Relaxed point defects in NbCuAu2Se4 (P-42m)

Each is one defect in a periodic cell, named by the atoms that it adds and removes. Nearby atoms may have rearranged, and its site needn't be the most stable one. Unless it was free, the lattice is the bulk crystal's, which may come from another functional.

One Cu vacancy (Au16Cu7Nb8Se32), relaxed in r2SCAN+rVV10:
63
Lattice="-11.8803 0 0 0 -11.8803 0 17.8205 17.8205 11.4174" pbc="T T T"
Au -8.931 -11.771 0.05
Au -11.771 -8.931 0.05
Au -5.912 -8.91 -0.001
Au -2.97 -5.969 -0.001
Au -8.91 -5.912 -0.001
Au -5.969 -2.97 -0.001
Au -0.109 -2.95 0.05
Au -2.95 -0.109 0.05
Nb 0 0 0.065
Se -1.383 -7.352 1.502
Se -7.337 -7.337 1.497
Se -4.543 -4.543 1.497
Se 1.383 -4.528 1.502
Se -7.352 -1.383 1.502
Se -4.528 1.383 1.502
Se -1.355 -1.355 1.599
Se 1.355 1.355 1.599
Cu -5.94 -5.94 2.854
Cu 0 -5.94 2.854
Cu -5.94 0 2.854
Se 1.355 -1.355 4.109
Se -1.355 1.355 4.109
Se -1.383 -4.528 4.207
Se 4.543 -4.543 4.211
Se -4.528 -1.383 4.207
Se 4.528 1.383 4.207
Se -4.543 4.543 4.211
Se 1.383 4.528 4.207
Nb 0 0 5.644
Au 0.109 -2.95 5.659
Au 2.95 -0.109 5.659
Nb 5.94 0 5.715
Au -2.95 0.109 5.659
Au -0.109 2.95 5.659
Au 5.912 2.97 5.71
Nb 0 5.94 5.715
Au 2.97 5.912 5.71
Nb 5.94 5.94 5.727
Au 8.91 5.969 5.71
Au 5.969 8.91 5.71
Se 1.4 1.4 7.166
Se 7.337 1.408 7.22
Se 4.543 4.543 7.243
Se 10.472 4.543 7.22
Se 1.408 7.337 7.22
Se 7.337 7.337 7.243
Se 4.543 10.472 7.22
Se 10.481 10.481 7.166
Cu 11.88 11.88 8.518
Cu 5.94 5.94 8.608
Cu 11.88 5.94 8.563
Cu 5.94 11.88 8.563
Se 13.277 4.532 9.906
Se 10.484 7.349 9.906
Se 7.349 10.484 9.906
Se 13.277 10.484 9.883
Se 4.532 13.277 9.906
Se 10.484 13.277 9.883
Se 7.34 4.541 9.961
Se 4.541 7.34 9.961
Nb 11.88 5.94 11.411
Nb 5.94 11.88 11.411
Nb 11.88 11.88 11.399
